Relaxed structures: amorphous SiO2/HfO2 with an oxide layer of 75% Al and 25% In

Each slab has the added oxide between SiO2 below and HfO2 above. Learned potentials melted, quenched and relaxed it. DFT then relaxed only its middle, for up to 12 steps.

A slab (Al6Hf24In2O108Si24), relaxed in r2SCAN:
164
Lattice="10.5 0 0 0 10.5 0 0 0 28" pbc="T T F"
O 7.371 4.934 5.107
O 4.651 5.591 5.079
O 9.384 2.866 5.349
O 2.756 3.813 5.315
O 6.246 7.569 5.294
O 1.428 1.684 5.354
O 9.777 0.232 5.619
Si 6.162 5.963 5.596
O 4.251 1.66 5.781
Si 10.389 1.69 5.923
Si 8.045 3.649 5.936
Si 3.29 5.213 5.898
O 2.093 6.323 5.91
O 6.211 10.37 5.92
Si 2.782 2.344 6.003
O 6.855 2.518 5.959
O 8.3 8.687 6.067
Si 6.706 8.83 6.24
O 0.492 8.458 6.257
Si 5.757 1.38 6.394
Si 9.676 9.382 6.503
Si 1.117 7.121 6.949
O 6.214 5.723 7.202
O 8.59 4.231 7.375
O 3.717 4.89 7.428
O 10.267 6.33 7.435
O 10.495 1.789 7.554
O 2.528 2.356 7.622
O 6.161 8.542 7.737
O 5.701 1.542 8.007
O 9.468 9.701 8.073
O 0.676 4.146 8.239
Si 9.78 4.975 8.201
Si 5.046 5.304 8.234
O 2.06 7.514 8.22
Si 1.121 2.605 8.396
O 4.23 6.505 9.079
Si 6.623 8.383 9.316
O 5.644 4.484 9.441
Si 5.505 0.84 9.494
Si 2.827 7.117 9.567
O 8.181 8.272 9.57
Si 9.486 9.163 9.601
O 9.613 5.52 9.735
O 6.216 9.89 9.841
O 3.963 0.477 9.852
O 1.26 2.204 9.919
O 6.352 6.984 10.155
O 0.038 8.079 10.221
O 1.75 6.186 10.384
O 3.203 8.448 10.419
O 6.049 1.986 10.488
O 9.398 10.496 10.511
Si 0.146 6.472 10.619
Si 6.01 5.479 10.718
Si 3.348 9.95 10.966
O 7.139 4.412 11.325
O 1.922 0.096 11.352
Si 1.537 1.684 11.418
Si 6.808 2.837 11.616
O 4.858 5.707 11.79
Si 9.281 0.764 11.925
O 8.094 1.894 11.985
O 0.1 1.646 12.165
O 2.605 2.596 12.193
O 10.282 6.133 12.155
O 4.201 9.921 12.335
O 6.009 2.808 13.028
O 8.853 10.199 13.069
Al 4.696 6.514 13.303
Si 9.796 6.156 13.715
O 5.416 8.109 13.748
O 8.656 7.364 13.769
Si 4.735 9.609 13.828
Al 2.528 3.015 13.874
O 3.154 6.588 13.934
O 5.795 0.182 14.3
In 7.384 1.361 14.295
O 5.883 5.553 14.265
Al 9.257 9.027 14.301
Al 5.587 3.833 14.381
O 1.459 4.314 14.372
O 9.339 4.736 14.352
O 1.594 1.709 14.558
O 9.264 1.879 14.678
O 0.413 6.84 14.669
Al 1.894 5.977 14.841
O 3.929 3.5 14.922
O 3.432 9.682 14.919
Al 1.851 0.089 15.033
In 6.926 7.178 15.101
O 0.3 9.641 15.08
Hf 10.387 3.247 15.337
O 6.615 3.001 15.545
O 7.942 9.053 15.514
O 2.354 5.761 16.587
O 7.986 6.037 16.647
O 5.569 7.941 16.747
O 2.025 0.25 16.835
O 1.686 3.046 16.908
Hf 3.445 4.066 16.934
O 9.164 3.353 17.029
Hf 7.282 4.13 17.043
O 5.355 4.988 17.021
O 8.94 0.361 17.129
O 5.497 10.472 17.102
Hf 0.143 9.601 17.183
Hf 3.728 9.291 17.272
O 1.726 8.304 17.422
Hf 7.291 9.334 17.431
O 9.312 8.299 17.75
O 3.861 2.546 18.232
O 7.028 2.607 18.391
Hf 2.036 6.603 18.442
Hf 5.463 6.569 18.381
Hf 1.862 1.651 18.453
Hf 8.995 1.771 18.533
Hf 8.799 6.55 18.479
Hf 5.452 1.329 18.56
O 3.838 7.792 18.612
O 0.184 5.823 18.824
O 7.092 7.805 18.769
O 3.664 0.039 18.917
O 0.36 0.075 18.923
O 3.569 5.247 18.868
O 7.199 0.127 19.024
O 0.22 2.583 18.996
O 7.209 5.232 18.958
O 1.941 1.24 20.607
O 5.436 1.238 20.601
O 8.945 1.242 20.599
O 1.942 6.488 20.603
O 5.439 6.489 20.603
O 8.942 6.492 20.601
O 1.94 3.966 20.797
O 5.437 3.968 20.792
O 8.938 3.97 20.793
O 1.942 9.215 20.795
O 5.438 9.217 20.799
O 8.941 9.221 20.795
Hf 0.189 5.086 21.086
Hf 3.688 5.087 21.088
Hf 7.188 5.087 21.086
Hf 0.193 10.337 21.087
Hf 3.689 10.336 21.092
Hf 7.189 10.335 21.086
Hf 1.939 2.502 22.188
Hf 5.437 2.501 22.182
Hf 8.939 2.5 22.181
Hf 1.94 7.751 22.186
Hf 5.439 7.75 22.187
Hf 8.94 7.753 22.183
O 0.19 1.212 22.558
O 3.69 1.213 22.561
O 7.19 1.211 22.552
O 0.187 3.653 22.612
O 3.689 3.654 22.614
O 7.186 3.651 22.608
O 0.19 6.463 22.555
O 3.689 6.462 22.558
O 7.191 6.462 22.555
O 0.19 8.905 22.612
O 3.688 8.903 22.619
O 7.19 8.903 22.612

A slab (Al6Hf24In2O108Si24), relaxed in r2SCAN:
164
Lattice="10.5 0 0 0 10.5 0 0 0 29" pbc="T T F"
O 0.847 8.879 5.437
O 0.932 1.259 5.653
O 0.265 6.257 5.764
O 2.784 7.264 5.779
Si 1.23 7.497 6.207
Si 0.783 10.255 6.288
O 1.045 3.868 6.358
O 8.918 4.305 6.426
O 5.348 8.243 6.389
O 4.71 5.647 6.517
Si 4.135 7.156 6.636
Si 10.377 4.962 6.671
Si 1.398 2.364 6.782
O 9.794 10.191 6.885
O 8.168 1.87 7.008
O 2.973 2.084 7.083
O 4.761 0.127 7.174
O 6.418 3.913 7.204
O 2.071 10.156 7.306
Si 7.937 3.423 7.381
O 7.31 9.97 7.389
Si 5.804 9.42 7.457
Si 8.584 0.428 7.631
Si 3.33 0.616 7.713
Si 5.347 4.935 7.833
O 1.03 7.616 7.837
O 0.608 2.029 8.163
O 10.328 5.417 8.233
O 3.703 7.353 8.195
O 4.253 4.157 8.742
O 5.888 6.121 8.855
O 8.192 3.64 8.954
Si 0.256 6.779 9.002
O 5.713 8.797 8.961
O 9.165 0.664 9.153
O 3.46 0.611 9.32
Si 4.938 7.411 9.252
Si 0.01 1.446 9.528
O 9.466 7.455 9.724
O 1.363 6.521 10.168
O 1.087 0.591 10.35
Si 3.914 3.765 10.276
O 10.136 2.721 10.387
O 2.654 2.774 10.438
Si 8.701 3.404 10.487
Si 2.593 1.151 10.56
O 4.358 7.537 10.728
O 5.18 2.993 10.886
O 3.705 5.075 11.185
O 7.62 2.482 11.28
Si 9.011 7.612 11.289
O 9.058 4.621 11.524
O 7.657 6.859 11.703
O 8.84 9.158 11.733
Si 1.188 6.365 11.766
O 3.132 0.588 11.949
Si 3.977 6.498 11.887
Si 6.261 2.859 12.051
O 1.083 4.827 12.19
O 10.343 7.162 12.181
O 2.525 6.927 12.577
Si 10.164 4.259 12.734
O 6.456 4.26 12.886
Al 6.74 6.098 12.934
O 10.199 2.696 12.971
O 5.079 6.549 13.005
O 5.764 1.846 13.194
Si 8.677 9.518 13.307
Si 3.198 0.209 13.51
O 7.363 10.417 13.46
O 4.673 10.058 13.749
O 10.02 10.334 13.763
O 2.227 9.426 13.882
Si 5.973 0.468 14.024
O 9.873 5.112 14.095
O 8.573 8.207 14.251
O 2.795 1.417 14.455
O 7.345 5.826 14.589
In 9.756 1.909 14.718
Al 6.659 4.163 14.729
In 2.802 7.543 14.837
Al 0.705 9.524 14.778
O 7.837 2.902 15.055
Hf 9.193 6.585 15.152
O 0.7 7.761 15.173
O 6.049 0.675 15.627
O 5.303 3.843 15.71
O 4.56 7.168 15.676
O 0.722 2.98 15.818
O 8.792 0.524 16.045
Al 2.022 1.714 15.998
O 1.025 0.151 16.08
Al 7.437 1.701 16.274
O 8.94 6.162 17.144
O 3.363 1.756 17.22
O 6.34 9.005 17.431
O 3.75 9.126 17.387
O 6.293 5.662 17.474
O 6.183 2.081 17.579
O 8.75 2.369 17.563
O 3.689 5.532 17.588
O 0.782 5.664 17.619
Hf 5.067 7.325 17.616
Hf 5.14 0.189 17.66
Hf 10.121 0.345 17.704
Hf 5.122 4.006 17.655
O 9.526 8.84 17.717
Hf 10.477 3.789 17.797
O 0.801 1.98 17.981
Al 10.274 7.185 18.115
O 1.36 7.564 18.909
Hf 2.37 5.682 19.01
Hf 7.721 5.651 18.991
Hf 7.766 9.013 18.989
O 1.317 10.477 18.986
Hf 2.501 2.003 19.079
Hf 2.647 9.084 19.081
O 6.601 0.258 19.159
Hf 7.572 2.144 19.164
O 1.445 3.871 19.221
O 6.605 3.926 19.25
O 6.649 7.354 19.284
O 9.065 0.366 19.449
O 3.937 3.558 19.392
O 9.191 4.003 19.432
O 3.909 7.32 19.448
O 3.944 0.347 19.453
O 9.193 7.154 19.548
O 2.778 2.067 21.146
O 8.025 2.066 21.142
O 2.773 5.559 21.148
O 8.023 5.559 21.149
O 2.777 9.058 21.149
O 8.025 9.056 21.148
O 0.051 2.062 21.343
O 5.302 2.061 21.338
O 5.3 5.56 21.345
O 0.051 9.058 21.346
O 5.301 9.059 21.343
O 0.049 5.561 21.351
Hf 4.189 0.311 21.631
Hf 9.439 0.311 21.629
Hf 4.185 3.81 21.63
Hf 9.436 3.81 21.635
Hf 4.186 7.308 21.632
Hf 9.436 7.31 21.638
Hf 1.523 2.061 22.73
Hf 6.773 2.061 22.726
Hf 1.522 5.559 22.735
Hf 6.771 5.559 22.733
Hf 1.522 9.059 22.733
Hf 6.771 9.059 22.73
O 2.816 0.312 23.101
O 8.065 0.313 23.096
O 2.814 3.81 23.104
O 8.065 3.809 23.106
O 2.813 7.309 23.103
O 8.063 7.31 23.108
O 0.376 0.311 23.156
O 5.626 0.312 23.156
O 0.373 3.809 23.162
O 5.623 3.809 23.156
O 0.373 7.312 23.166
O 5.623 7.311 23.158
